Relaxed point defects in Sr2BiVO6 (Cmc21)

Each is one defect in a periodic cell, named by the atoms that it adds and removes. Nearby atoms may have rearranged, and its site needn't be the most stable one. Unless it was free, the lattice is the bulk crystal's, which may come from another functional.

V in place of one O atom (Bi6O35Sr12V7, charge +6, atomic moments summing to 0.9 μB), loosely relaxed in r2SCAN:
60
Lattice="-4.7059 6.1489 -5.715 -4.7059 -6.1489 -5.715 -9.4117 0 5.715" pbc="T T T"
O -9.306 0.908 -9.546
Sr -7.56 -1.272 -8.731
Sr -11.249 -1.242 -8.472
O -5.985 -0.244 -7.197
O -15.512 0.048 -7.155
O -12.808 0.016 -7.148
O -8.188 -3.445 -7.029
O -9.453 2.103 -6.961
O -9.233 -0.89 -6.733
O -6.122 3.089 -6.634
V -9.36 -2.468 -6.1
Bi -14.178 -0.957 -5.654
Sr -7.528 1.102 -5.701
Sr -11.509 1.542 -5.678
Sr -6.548 -4.594 -5.528
O -9.216 -2.539 -4.399
O -12.82 0.106 -4.26
O -15.511 0.22 -4.317
O -5.99 -0.106 -4.123
O -4.729 3.556 -4.13
O -10.567 3.104 -3.86
O -12.752 -3.083 -3.808
O -9.366 0.58 -3.719
O -7.849 2.902 -3.733
O -3.46 0.152 -3.566
O -5.987 -2.816 -3.534
O -3.438 -2.607 -3.317
V -4.788 -1.17 -3.182
V -14.173 -3.719 -3.118
V -9.287 2.188 -3.086
Sr -11.226 -1.31 -3.037
V -4.669 -3.809 -2.906
Bi -14.141 1.112 -2.865
Bi -4.924 1.718 -2.878
Bi -9.428 -5.086 -2.777
Sr -7.839 -1.28 -2.77
Sr -12.162 4.691 -2.783
O -5.279 -0.65 -1.62
O -12.667 -0.056 -1.48
O -14.242 -3.416 -1.354
O -9.372 2.273 -1.39
O -8.415 -3.107 -1.129
O -6.136 3.037 -0.994
O -12.799 3.066 -0.913
O -11.148 -2.628 -0.732
O -9.298 -0.579 -0.726
O -14.163 5.438 -0.717
Bi -13.947 -1.291 -0.428
V -9.568 -2.205 -0.204
V -14.164 3.787 -0.201
Sr -12.294 -4.747 -0.112
Sr -11.245 1.325 0.02
Sr -7.601 1.315 0.175
Bi -4.598 -1.423 0.537
O -6.018 -0.135 1.382
O -3.262 0.009 1.375
O -9.334 -2.424 1.5
O -10.78 3.13 1.773
O -9.463 0.773 2.132
Sr -10.915 -1.2 2.935

V in place of one O atom (Bi6O35Sr12V7, charge -2, atomic moments summing to 1.1 μB), loosely relaxed in r2SCAN:
60
Lattice="-4.7059 6.1489 -5.715 -4.7059 -6.1489 -5.715 -9.4117 0 5.715" pbc="T T T"
O -9.335 0.746 -9.508
Sr -7.587 -1.088 -8.53
O -15.474 -0.18 -7.156
O -12.785 -0.116 -7.135
O -6.09 0.2 -7.144
O -9.249 2.264 -7.037
O -9.519 -0.698 -6.699
O -6.214 3.353 -6.554
O -11.054 -2.844 -6.462
V -9.438 -2.279 -5.898
Bi -4.961 -1.148 -5.793
Sr -11.186 1.177 -5.783
O -7.586 -2.295 -5.73
Bi -14.084 -1.105 -5.647
Sr -6.498 -4.553 -5.464
Sr -7.487 1.436 -5.542
O -4.671 4.192 -4.352
O -6.145 -0.075 -4.287
O -12.729 -0.019 -4.262
O -15.397 0.094 -4.312
O -9.687 -2.564 -4.173
O -3.556 -0.406 -4.219
O -12.668 -3.354 -3.782
O -9.386 0.51 -3.769
O -5.688 -2.929 -3.711
O -10.99 2.708 -3.695
O -8.2 2.958 -3.615
Sr -7.72 -1.581 -3.125
V -4.411 -3.86 -3.039
V -9.55 2.065 -3.022
Bi -9.422 -5.187 -2.863
Sr -12.181 4.703 -2.945
Sr -11.341 -1.45 -2.811
V -4.908 -0.08 -2.84
Bi -14.046 1.083 -2.843
Sr -6.593 4.67 -2.789
Bi -3.878 2.104 -2.141
O -6.185 -0.531 -1.508
O -14.142 -3.826 -1.434
O -12.837 -0.07 -1.394
O -9.61 2.055 -1.302
O -9.369 -0.852 -1.06
O -8.031 -3.229 -1.028
O -10.815 -3.129 -0.952
O -12.81 3.111 -0.947
V -9.373 -2.405 -0.344
V -14.134 4.029 -0.321
Sr -12.255 -4.895 -0.086
Sr -7.481 1.261 -0.146
Bi -4.6 -1.184 -0.049
Sr -11.547 1.331 0.189
O -9.349 -2.337 1.389
O -6.023 -0.004 1.369
O -3.264 0.054 1.427
O -10.666 3.262 1.846
O -9.699 0.676 1.856
O -12.32 -3.343 2.059
V -9.461 2.258 2.546
Sr -11.155 -1.298 2.802
O -9.314 -0.591 4.59

V in place of one O atom (Bi6O35Sr12V7, charge -4, atomic moments summing to 0.9 μB), loosely relaxed in r2SCAN:
60
Lattice="-4.7059 6.1489 -5.715 -4.7059 -6.1489 -5.715 -9.4117 0 5.715" pbc="T T T"
O -9.281 0.723 -9.615
Sr -7.667 -1.083 -8.524
O -6.086 0.112 -7.164
O -15.443 -0.22 -7.09
O -12.769 -0.108 -7.095
O -9.11 2.112 -7.094
O -5.773 3.042 -6.89
O -9.587 -0.742 -6.78
V -9.514 -2.305 -5.923
Bi -4.938 -1.177 -5.759
Sr -11.136 1.178 -5.8
O -7.649 -2.325 -5.74
Bi -14.051 -1.092 -5.642
Sr -6.541 -4.584 -5.475
Sr -7.294 1.631 -5.524
O -6.154 -0.118 -4.385
O -4.798 4.118 -4.423
O -15.4 0.113 -4.285
O -9.75 -2.599 -4.174
O -12.71 0.013 -4.235
O -3.636 -0.387 -4.082
O -15.437 -2.85 -3.778
O -9.493 0.392 -3.756
O -12.748 -3.227 -3.717
O -10.911 2.684 -3.714
O -5.76 -3.013 -3.645
O -8.125 2.757 -3.431
Sr -7.781 -1.585 -3.212
V -4.394 -3.899 -3.094
V -14.212 -3.84 -3.108
V -9.555 1.942 -2.971
Sr -12.081 4.668 -2.965
Bi -9.501 -5.126 -2.892
Sr -11.328 -1.401 -2.778
Bi -14.065 1.084 -2.817
Sr -6.679 4.655 -2.819
V -5.063 -0.11 -2.709
Bi -3.898 2.071 -2.136
O -6.594 0.079 -1.926
O -14.147 -3.824 -1.374
O -12.829 -0.043 -1.311
O -9.724 1.964 -1.258
O -7.982 -3.171 -1.017
O -9.413 -0.85 -1.012
O -10.785 -3.153 -0.943
O -12.481 3.287 -0.788
O -6.439 3.327 -0.728
V -13.989 4.002 -0.389
V -9.352 -2.406 -0.326
Bi -4.055 -1.326 -0.309
Sr -12.241 -4.928 -0.121
Sr -7.551 1.302 -0.079
Sr -11.577 1.335 0.299
O -9.314 -2.352 1.407
O -3.317 0.147 1.468
O -6.292 0.234 1.594
O -9.723 0.738 1.878
O -12.35 -3.302 1.954
Sr -11.131 -1.302 2.813
O -9.259 -0.614 4.521

V in place of one Sr atom (Bi6O36Sr11V7, charge +3), loosely relaxed in r2SCAN:
60
Lattice="-4.7059 6.1489 -5.715 -4.7059 -6.1489 -5.715 -9.4117 0 5.715" pbc="T T T"
O -9.626 0.461 -9.347
Sr -7.646 -1.285 -8.59
O -5.984 -0.065 -7.257
O -9.22 2.421 -7.347
O -13.065 0.003 -7.136
O -8.009 -3.027 -6.692
O -5.985 2.794 -6.696
O -9.394 -0.661 -6.553
V -9.388 -2.302 -5.983
Sr -6.452 -4.93 -5.883
Sr -11.246 1.341 -5.753
Sr -7.615 1.245 -5.687
Bi -4.662 -1.071 -5.647
Bi -14.307 -0.774 -5.615
O -15.824 0.657 -4.624
O -6.031 -0.034 -4.303
O -4.766 3.763 -4.259
O -9.391 -2.444 -4.241
O -12.962 0.079 -4.244
O -6.054 -3.229 -3.944
O -9.561 0.682 -3.755
O -10.904 3.047 -3.794
O -8.136 3.023 -3.85
O -12.524 -3.104 -3.678
V -4.678 -4.037 -3.32
O -15.252 -3.119 -3.261
V -9.516 2.302 -3.107
Bi -9.368 -4.922 -3.032
V -13.792 -3.923 -2.914
Sr -7.468 -1.458 -2.888
Sr -11.198 -1.152 -2.898
Sr -6.654 4.766 -2.852
Bi -4.699 0.953 -2.759
Sr -12.328 4.918 -2.772
Bi -14.001 1.225 -2.51
O -11.215 -5.599 -1.363
O -3.391 -0.184 -1.399
O -6.084 -0.101 -1.38
O -9.472 2.399 -1.38
O -12.666 0.093 -1.296
O -13.459 -4.19 -1.102
O -6.073 3.13 -0.973
O -14.396 5.29 -1.012
O -9.453 -0.676 -0.857
O -12.66 3.164 -0.889
O -8.025 -2.985 -0.826
O -10.9 -3.054 -0.708
V -14.153 3.77 -0.262
V -11.856 -4.467 -0.199
V -9.378 -2.217 -0.151
Sr -7.544 1.396 -0.048
Bi -4.746 -1.075 0.092
Sr -11.198 1.4 0.231
O -12.697 -3.493 1.411
O -3.354 0.157 1.39
O -9.393 -2.199 1.537
O -12.742 -0.098 1.511
O -6.045 0.101 1.517
O -9.196 0.762 1.944
Sr -11.499 -1.717 2.931

V in place of one Sr atom (Bi6O36Sr11V7, charge +2, atomic moments summing to 0.9 μB), loosely relaxed in r2SCAN:
60
Lattice="-4.7059 6.1489 -5.715 -4.7059 -6.1489 -5.715 -9.4117 0 5.715" pbc="T T T"
O -9.622 0.483 -9.372
Sr -7.626 -1.296 -8.591
O -9.282 2.399 -7.312
O -5.996 -0.081 -7.245
O -12.919 -0.044 -7.152
O -8.005 -3.04 -6.654
O -6.014 2.81 -6.687
O -9.369 -0.654 -6.594
V -9.382 -2.278 -5.98
Sr -6.45 -4.933 -5.851
Bi -4.668 -1.058 -5.652
Bi -14.3 -0.799 -5.707
Sr -7.637 1.22 -5.703
Sr -11.268 1.382 -5.75
O -15.921 0.529 -4.563
O -6.033 -0.033 -4.299
O -13.002 0.135 -4.278
O -4.732 3.745 -4.27
O -9.399 -2.34 -4.244
O -6.046 -3.2 -3.944
O -8.116 3.01 -3.854
O -9.601 0.71 -3.779
O -10.886 3.117 -3.79
O -12.559 -3.091 -3.688
V -4.685 -4.023 -3.298
O -15.295 -3.19 -3.204
V -9.518 2.321 -3.125
Bi -9.369 -4.956 -2.938
V -13.796 -3.956 -2.915
Sr -7.471 -1.461 -2.862
Sr -11.224 -1.156 -2.897
Sr -6.611 4.769 -2.887
Bi -4.7 0.969 -2.758
Bi -14.043 1.208 -2.552
O -3.39 -0.158 -1.407
O -6.084 -0.072 -1.384
O -9.47 2.408 -1.395
O -10.946 -5.713 -1.337
O -12.69 0.101 -1.325
O -13.431 -4.274 -1.153
O -6.079 3.164 -0.964
O -14.398 5.288 -1.012
O -8.062 -2.993 -0.864
O -9.493 -0.672 -0.883
O -12.673 3.153 -0.916
O -10.899 -3.066 -0.692
V -14.157 3.766 -0.274
V -9.42 -2.219 -0.163
V -11.883 -4.524 -0.082
Sr -7.531 1.416 -0.042
Bi -4.738 -1.043 0.12
Sr -11.196 1.376 0.195
O -3.352 0.122 1.407
O -12.685 -3.441 1.506
O -9.396 -2.206 1.534
O -12.745 -0.076 1.494
O -6.039 0.133 1.512
O -9.194 0.746 1.904
Sr -11.473 -1.671 2.916
Sr -7.631 -1.165 2.95

V in place of one Bi atom (Bi5O36Sr12V7, charge +2), loosely relaxed in r2SCAN:
60
Lattice="-4.7059 6.1489 -5.715 -4.7059 -6.1489 -5.715 -9.4117 0 5.715" pbc="T T T"
O -9.675 1.124 -9.633
Sr -7.478 -1.544 -8.445
O -9.557 2.715 -7.367
O -15.435 -0.18 -7.034
O -12.751 -0.036 -7.039
O -8.291 -3.152 -6.672
O -9.384 -0.607 -6.67
O -6.105 -0.357 -6.722
O -6.097 3.154 -6.605
V -9.552 -2.185 -5.952
Sr -6.599 -4.672 -5.765
Sr -7.678 1.461 -5.846
Sr -11.271 1.39 -5.703
Bi -14.038 -1.077 -5.589
V -4.979 -0.643 -5.325
O -5.405 -2.254 -4.474
O -3.563 -0.122 -4.295
O -6.016 0.382 -4.341
O -9.487 -2.208 -4.233
O -4.632 3.919 -4.229
O -15.445 -0.097 -4.082
O -12.726 0.097 -4.098
O -12.88 -3.157 -3.861
O -9.23 0.754 -3.862
O -10.755 3.02 -3.862
O -8.014 3.174 -3.844
V -4.556 -3.483 -3.329
V -9.348 2.33 -3.156
Sr -7.653 -1.117 -2.879
Sr -6.539 4.926 -2.898
Sr -12.216 4.711 -2.839
Bi -9.455 -5.119 -2.681
Sr -11.457 -1.541 -2.691
Bi -14.138 0.912 -2.665
Bi -4.57 1.151 -2.611
O -14.071 -3.977 -1.43
O -3.255 -0.036 -1.413
O -5.993 0.077 -1.424
O -9.416 2.302 -1.431
O -7.966 -2.975 -1.092
O -13.087 -0.313 -1.081
O -9.546 -0.751 -0.957
O -13.983 5.399 -0.957
O -10.724 -3.231 -0.946
O -12.753 2.953 -0.93
O -6.305 3.333 -0.847
V -9.376 -2.363 -0.314
V -14.067 3.832 -0.24
Sr -12.251 -4.966 0.038
Sr -11.282 1.182 -0.034
Sr -7.578 1.351 0.03
Bi -4.674 -0.987 0.162
O -9.305 -2.46 1.4
O -6.069 0.055 1.501
O -3.362 0.177 1.468
O -9.399 0.522 1.906
O -10.972 2.728 2.004
O -12.321 -3.355 2.093
V -9.47 2.116 2.584
Sr -11.106 -1.332 2.874

V in place of one Bi atom (Bi5O36Sr12V7, charge +1, atomic moments summing to 0.9 μB), loosely relaxed in r2SCAN:
60
Lattice="-4.7059 6.1489 -5.715 -4.7059 -6.1489 -5.715 -9.4117 0 5.715" pbc="T T T"
O -9.673 1.06 -9.635
Sr -11.239 -1.215 -8.602
Sr -7.476 -1.51 -8.431
O -9.573 2.664 -7.356
O -15.434 -0.17 -7.06
O -12.758 -0.028 -7.05
O -6.093 -0.236 -6.831
O -8.197 -3.028 -6.572
O -9.425 -0.566 -6.645
O -6.104 3.186 -6.589
V -9.536 -2.153 -5.928
Sr -6.602 -4.682 -5.792
Sr -7.631 1.437 -5.796
Sr -11.275 1.373 -5.686
Bi -14.041 -1.076 -5.579
V -4.93 -0.731 -5.372
O -5.397 -2.345 -4.452
O -6.033 0.305 -4.302
O -9.519 -2.189 -4.207
O -3.538 -0.107 -4.239
O -4.634 3.959 -4.23
O -15.463 -0.097 -4.129
O -12.746 0.06 -4.124
O -12.867 -3.154 -3.875
O -10.757 3.025 -3.85
O -9.255 0.752 -3.84
O -8.003 3.155 -3.793
V -4.56 -3.545 -3.316
V -9.357 2.325 -3.135
Sr -7.618 -1.139 -2.912
Sr -12.219 4.718 -2.853
Bi -9.452 -5.106 -2.692
Sr -11.456 -1.522 -2.702
Bi -4.637 1.112 -2.699
Bi -14.18 0.873 -2.627
O -14.065 -3.962 -1.444
O -6.018 0.023 -1.417
O -3.289 -0.032 -1.404
O -9.435 2.293 -1.41
O -7.965 -2.974 -1.075
O -13.041 -0.339 -1.112
O -9.543 -0.738 -0.971
O -13.978 5.417 -0.974
O -10.732 -3.217 -0.942
O -12.743 2.98 -0.905
O -6.247 3.304 -0.872
V -9.381 -2.344 -0.321
V -14.067 3.857 -0.237
Sr -12.249 -4.966 0.018
Sr -11.303 1.169 -0.007
Sr -7.563 1.362 0.008
Bi -4.67 -0.975 0.117
O -9.323 -2.407 1.393
O -6.063 0.067 1.489
O -3.364 0.183 1.466
O -9.401 0.534 1.899
O -10.96 2.761 1.999
O -12.319 -3.404 2.114
V -9.466 2.131 2.567
Sr -11.151 -1.324 2.871

Bi in place of one O atom (Bi7O35Sr12V6, charge +1), loosely relaxed in r2SCAN:
60
Lattice="-4.7059 6.1489 -5.715 -4.7059 -6.1489 -5.715 -9.4117 0 5.715" pbc="T T T"
O -9.502 0.636 -9.36
Sr -7.484 -1.488 -8.59
Sr -11.319 -1.22 -8.548
O -6.036 -0.175 -7.15
O -15.489 -0.056 -7.097
O -12.807 0.013 -7.12
O -9.481 2.37 -7.039
O -9.375 -0.712 -6.637
O -6.047 3.015 -6.591
O -7.988 -3.087 -6.516
V -9.412 -2.291 -5.945
Sr -7.641 1.227 -5.844
Sr -11.337 1.355 -5.663
Bi -14.132 -1.075 -5.618
Bi -4.638 -1.092 -5.622
Sr -6.361 -4.773 -5.529
O -6.09 -0.024 -4.385
O -15.478 0 -4.265
O -9.44 -2.287 -4.237
O -12.781 -0.024 -4.22
O -4.806 3.803 -4.147
O -8.243 3.287 -3.967
O -5.901 -3.038 -3.825
O -9.296 0.721 -3.835
O -10.967 2.871 -3.688
O -3.135 -3.366 -3.629
O -12.464 -3.314 -3.613
V -9.433 2.316 -3.168
V -13.977 -3.889 -3.063
V -4.646 -3.905 -3.027
Sr -7.549 -1.457 -2.898
Sr -11.247 -1.328 -2.8
Bi -14.136 0.967 -2.756
Bi -5.935 1.486 -2.832
Sr -12.239 4.754 -2.781
Bi -9.476 -5.09 -2.747
Bi -3.158 1.127 -2.559
O -12.756 -0.023 -1.355
O -9.324 2.336 -1.446
O -14.08 -3.748 -1.342
O -6.277 -0.05 -1.349
O -8.038 -3.062 -1.052
O -10.8 -3.034 -0.894
O -9.421 -0.681 -0.898
O -6.139 3.123 -0.871
O -12.679 3.184 -0.759
O -14.205 5.453 -0.814
V -9.377 -2.297 -0.288
V -14.139 3.851 -0.155
Sr -12.228 -4.83 0.02
Bi -4.674 -0.933 0.044
Sr -11.186 1.324 -0.015
Sr -7.651 1.263 0.131
O -9.262 -2.416 1.426
O -12.487 -0.259 1.424
O -3.355 0.175 1.387
O -6.034 -0.07 1.475
O -10.454 3.164 1.782
O -9.343 0.64 2.019
Sr -11.05 -1.635 2.822

Bi in place of one O atom (Bi7O35Sr12V6, charge +3), relaxed in r2SCAN:
60
Lattice="-4.7059 6.1489 -5.715 -4.7059 -6.1489 -5.715 -9.4117 0 5.715" pbc="T T T"
O -9.402 0.828 -9.421
Sr -7.522 -1.282 -8.556
O -12.804 -0.21 -7.207
O -6.007 0.012 -7.098
O -15.46 0.067 -7.05
O -9.538 2.44 -7.033
O -7.979 -3.054 -6.734
O -9.412 -0.707 -6.668
O -6.421 3.535 -6.468
V -9.384 -2.33 -6.047
Sr -11.242 1.027 -5.793
Sr -7.616 1.387 -5.798
Bi -4.665 -0.932 -5.655
Sr -6.331 -4.477 -5.639
Bi -14.179 -1.063 -5.601
O -9.392 -2.398 -4.332
O -12.777 -0.018 -4.262
O -6.058 0.284 -4.314
O -15.455 0.087 -4.232
O -4.665 3.77 -4.21
O -12.676 -3.123 -3.908
O -5.921 -2.886 -3.84
O -9.408 0.611 -3.811
O -8.011 2.945 -3.751
O -10.842 2.986 -3.734
O -3.166 -3.08 -3.598
V -14.059 -3.818 -3.165
V -9.398 2.191 -3.113
V -4.651 -3.737 -3.044
Sr -7.568 -1.258 -3.037
Bi -4.787 1.268 -2.943
Sr -6.545 4.774 -2.887
Bi -9.378 -5.205 -2.804
Sr -11.239 -1.37 -2.849
Bi -14.06 1.056 -2.816
Sr -12.331 4.916 -2.614
O -13.98 -3.677 -1.451
O -5.623 -0.121 -1.457
O -12.705 -0.005 -1.369
O -9.409 2.201 -1.403
O -8.115 -3.373 -1.175
O -6.034 3.046 -1.063
O -9.046 -0.785 -1.013
O -13.03 3.097 -1.009
O -10.838 -2.853 -0.843
O -14.056 5.607 -0.746
Bi -3.515 -0.939 -0.51
V -9.274 -2.37 -0.362
V -14.239 3.99 -0.193
Sr -7.507 1.376 -0.008
Sr -11.345 1.533 0.006
Sr -12.2 -4.689 0.082
Bi -6.118 -1.76 0.17
O -3.133 0.137 1.268
O -9.128 -2.371 1.364
O -6.148 -0.104 1.514
O -12.741 0.171 1.579
O -10.736 3.115 1.89
O -9.419 0.696 1.951
Sr -11.009 -1.28 2.508

Bi in place of one O atom (Bi7O35Sr12V6, charge +5), loosely relaxed in r2SCAN:
60
Lattice="-4.7059 6.1489 -5.715 -4.7059 -6.1489 -5.715 -9.4117 0 5.715" pbc="T T T"
O -9.401 0.587 -9.683
Sr -7.638 -1.269 -8.774
Sr -11.268 -1.065 -8.57
O -9.409 2.171 -7.298
O -6.163 -0.212 -7.168
O -15.411 -0.074 -7.051
O -12.74 0.096 -7.036
O -8.272 -3.105 -6.9
O -6.216 3.172 -6.749
O -9.436 -0.634 -6.597
V -9.515 -2.247 -6.028
Sr -6.723 -4.836 -5.948
Sr -7.565 1.288 -5.833
Sr -11.204 1.4 -5.652
Bi -14.035 -0.981 -5.539
O -9.474 -2.389 -4.328
O -15.428 0.172 -4.267
O -4.866 3.749 -4.25
O -5.681 -0.025 -4.167
O -12.704 0.138 -4.123
O -6.167 -3.216 -3.929
O -3.4 -3.042 -3.939
O -10.266 3.226 -3.92
O -12.775 -3.094 -3.788
O -9.355 0.631 -3.752
O -7.509 2.621 -3.484
V -4.749 -3.987 -3.298
V -14.214 -3.767 -3.164
V -9.139 2.185 -3.059
Sr -7.774 -1.296 -2.968
Sr -11.281 -1.388 -2.783
Bi -14.126 1.043 -2.765
Bi -5.204 1.872 -2.711
Bi -9.446 -4.996 -2.58
Bi -4.612 -1.127 -2.612
O -3.159 0.367 -2.58
Sr -12.034 4.53 -2.63
O -14.262 -3.598 -1.41
O -5.934 0.154 -1.368
O -9.472 2.242 -1.394
O -12.82 -0.223 -1.208
O -7.826 -2.954 -1.107
O -10.577 -3.156 -0.972
O -6.241 3.206 -1.026
O -14.063 5.385 -0.98
O -9.362 -0.711 -0.877
O -12.883 2.932 -0.889
V -9.208 -2.333 -0.303
Bi -14.312 -1.37 -0.265
V -14.223 3.812 -0.287
Sr -12.271 -4.792 -0.116
Sr -11.31 1.311 0.06
Sr -7.643 1.327 0.126
Bi -4.946 -1.098 0.497
O -9.049 -2.486 1.416
O -3.443 0.04 1.4
O -6.217 0.026 1.633
O -10.808 3.165 1.765
O -9.56 0.767 1.934
Sr -10.796 -1.373 2.678

Bi in place of one O atom (Bi7O35Sr12V6, charge -1), loosely relaxed in r2SCAN:
60
Lattice="-4.7059 6.1489 -5.715 -4.7059 -6.1489 -5.715 -9.4117 0 5.715" pbc="T T T"
O -9.861 0.503 -9.253
Sr -7.576 -1.263 -8.553
O -15.366 -0.294 -7.215
O -12.729 -0.103 -7.077
O -6.034 -0.099 -7.1
O -9.645 2.28 -6.876
O -8.026 -2.988 -6.681
O -9.404 -0.662 -6.541
O -6.124 3.311 -6.47
V -9.41 -2.275 -5.951
Sr -7.555 1.372 -5.817
Bi -14.042 -1.177 -5.618
Sr -11.339 1.251 -5.601
Sr -6.619 -4.672 -5.542
Bi -4.61 -1.02 -5.495
O -15.451 -0.061 -4.384
O -9.388 -2.398 -4.236
O -12.769 -0.101 -4.196
O -6.047 0.159 -4.241
O -4.583 3.786 -4.204
O -10.749 2.904 -3.792
O -7.957 2.932 -3.811
O -12.681 -3.13 -3.744
O -6.191 -3.072 -3.72
O -9.355 0.573 -3.734
V -14.14 -3.828 -3.182
V -9.336 2.187 -3.128
V -5.034 -4.049 -2.877
Sr -7.573 -1.269 -2.867
Sr -12.161 4.602 -2.913
Bi -9.37 -5.209 -2.771
Sr -11.226 -1.374 -2.796
Bi -14.197 0.968 -2.798
Sr -6.563 4.744 -2.847
Bi -4.757 1.154 -2.748
O -14.249 -3.96 -1.478
O -6.06 -0.039 -1.394
O -9.342 2.282 -1.41
O -12.738 -0.127 -1.329
O -3.371 0.132 -1.309
O -10.679 -3.145 -1
O -9.424 -0.695 -0.99
O -12.762 3.019 -0.983
O -7.927 -2.988 -0.904
O -6.11 3.129 -0.905
O -13.911 5.494 -0.862
Sr -12.225 -5.037 -0.377
V -9.359 -2.281 -0.292
V -14.041 3.875 -0.205
Sr -11.25 1.329 -0.073
Bi -4.683 -1.049 0.015
Sr -7.525 1.32 0.034
O -9.353 -2.212 1.425
O -6.049 -0.009 1.439
O -3.365 -0.029 1.48
O -12.74 0.257 1.537
O -9.41 0.75 1.796
O -10.787 3.102 1.84
Bi -12.185 -3.255 2.106
Sr -10.982 -0.705 3.066

Bi in place of one O atom (Bi7O35Sr12V6, charge -3), loosely relaxed in r2SCAN:
60
Lattice="-4.7059 6.1489 -5.715 -4.7059 -6.1489 -5.715 -9.4117 0 5.715" pbc="T T T"
O -9.303 0.829 -9.645
Sr -7.549 -1.226 -8.563
O -9.409 2.174 -7.18
O -5.974 -0.004 -7.148
O -15.427 -0.239 -6.963
O -12.746 -0.171 -6.945
O -7.9 -2.894 -6.686
O -6.106 3.226 -6.652
O -9.346 -0.606 -6.57
V -9.307 -2.227 -5.97
Sr -7.567 1.403 -5.765
Sr -11.167 1.232 -5.598
Sr -6.544 -4.599 -5.524
Bi -14.082 -1.151 -5.524
O -6.067 -0.011 -4.479
O -9.304 -2.423 -4.258
O -4.769 4.24 -4.305
O -12.72 0.005 -4.195
O -15.412 0.09 -4.22
O -7.786 -5.713 -3.907
O -5.838 -2.91 -3.868
O -8.216 2.998 -3.869
O -9.363 0.406 -3.784
O -12.709 -3.105 -3.71
O -10.818 2.476 -3.337
V -4.527 -3.778 -3.159
V -14.129 -3.865 -3.107
Bi -5.356 1.446 -3.016
Sr -7.502 -1.27 -2.886
V -9.189 1.949 -2.904
Sr -6.762 4.734 -2.882
Sr -11.16 -1.337 -2.841
Bi -14.033 1.054 -2.774
Sr -12.023 4.516 -2.686
Bi -9.331 -5.11 -2.646
O -7.279 1.035 -2.248
O -14.118 -3.898 -1.392
Bi -3.892 -0.425 -1.428
O -12.676 -0.038 -1.45
O -8.054 -3.238 -1.156
O -9.3 2.389 -1.186
O -9.414 -0.775 -0.958
O -10.774 -3.06 -0.861
O -5.991 3.177 -0.927
O -12.748 3.099 -0.749
V -9.292 -2.369 -0.322
V -14.136 3.996 -0.286
Sr -12.221 -4.889 -0.041
Sr -11.211 1.372 -0.03
Bi -13.968 -1.043 0.082
Sr -7.466 1.378 0.101
Bi -5.818 -1.505 0.217
O -12.576 -0.03 1.32
O -9.12 -2.46 1.397
O -6.13 0.109 1.734
O -12.428 -3.208 1.941
O -9.461 0.727 1.853
O -10.791 3.106 1.971
Sr -10.946 -1.341 2.549
O -9.269 -0.672 4.559

Bi in place of one O atom (Bi7O35Sr12V6, charge +2, atomic moments summing to 0.7 μB), loosely relaxed in r2SCAN:
60
Lattice="-4.7059 6.1489 -5.715 -4.7059 -6.1489 -5.715 -9.4117 0 5.715" pbc="T T T"
O -9.477 0.641 -9.359
Sr -7.548 -1.397 -8.592
Sr -11.283 -1.191 -8.547
O -6.022 -0.194 -7.133
O -15.472 -0.049 -7.054
O -12.799 -0.012 -7.109
O -9.466 2.386 -7.044
O -7.991 -3.097 -6.569
O -9.36 -0.707 -6.634
O -6.055 2.979 -6.624
V -9.392 -2.288 -5.944
Sr -7.637 1.211 -5.856
Sr -11.315 1.356 -5.662
Bi -14.113 -1.068 -5.596
Bi -4.639 -1.079 -5.626
Sr -6.38 -4.779 -5.513
O -6.075 0.003 -4.369
O -9.386 -2.289 -4.234
O -15.47 -0.004 -4.24
O -12.768 0.01 -4.231
O -4.821 3.728 -4.143
O -8.121 3.263 -3.972
O -9.334 0.77 -3.85
O -5.925 -3.054 -3.822
O -10.834 3.065 -3.826
O -3.16 -3.312 -3.657
O -12.681 -3.175 -3.737
V -9.387 2.368 -3.201
V -14.069 -3.914 -3.058
V -4.646 -3.889 -3.031
Sr -7.504 -1.435 -2.865
Sr -11.257 -1.361 -2.844
Bi -5.938 1.524 -2.836
Bi -9.465 -5.084 -2.687
Bi -14.129 0.957 -2.748
Sr -12.271 4.767 -2.718
Bi -3.141 1.139 -2.594
O -9.32 2.383 -1.479
O -12.745 -0.063 -1.374
O -14.075 -3.791 -1.337
O -6.095 -0.032 -1.308
O -8.021 -3.081 -1.068
O -10.77 -3.042 -0.941
O -9.361 -0.683 -0.916
O -6.133 3.145 -0.852
O -12.703 3.127 -0.786
O -14.219 5.4 -0.803
V -9.353 -2.305 -0.307
V -14.154 3.794 -0.158
Sr -11.157 1.297 -0.105
Sr -12.214 -4.809 0.041
Sr -7.633 1.277 0.132
Bi -4.82 -1.082 0.274
O -9.249 -2.434 1.406
O -12.46 -0.197 1.414
O -3.403 0.131 1.353
O -6.107 -0.04 1.57
O -10.74 2.972 1.898
O -9.312 0.614 2.043
Sr -11.028 -1.64 2.805
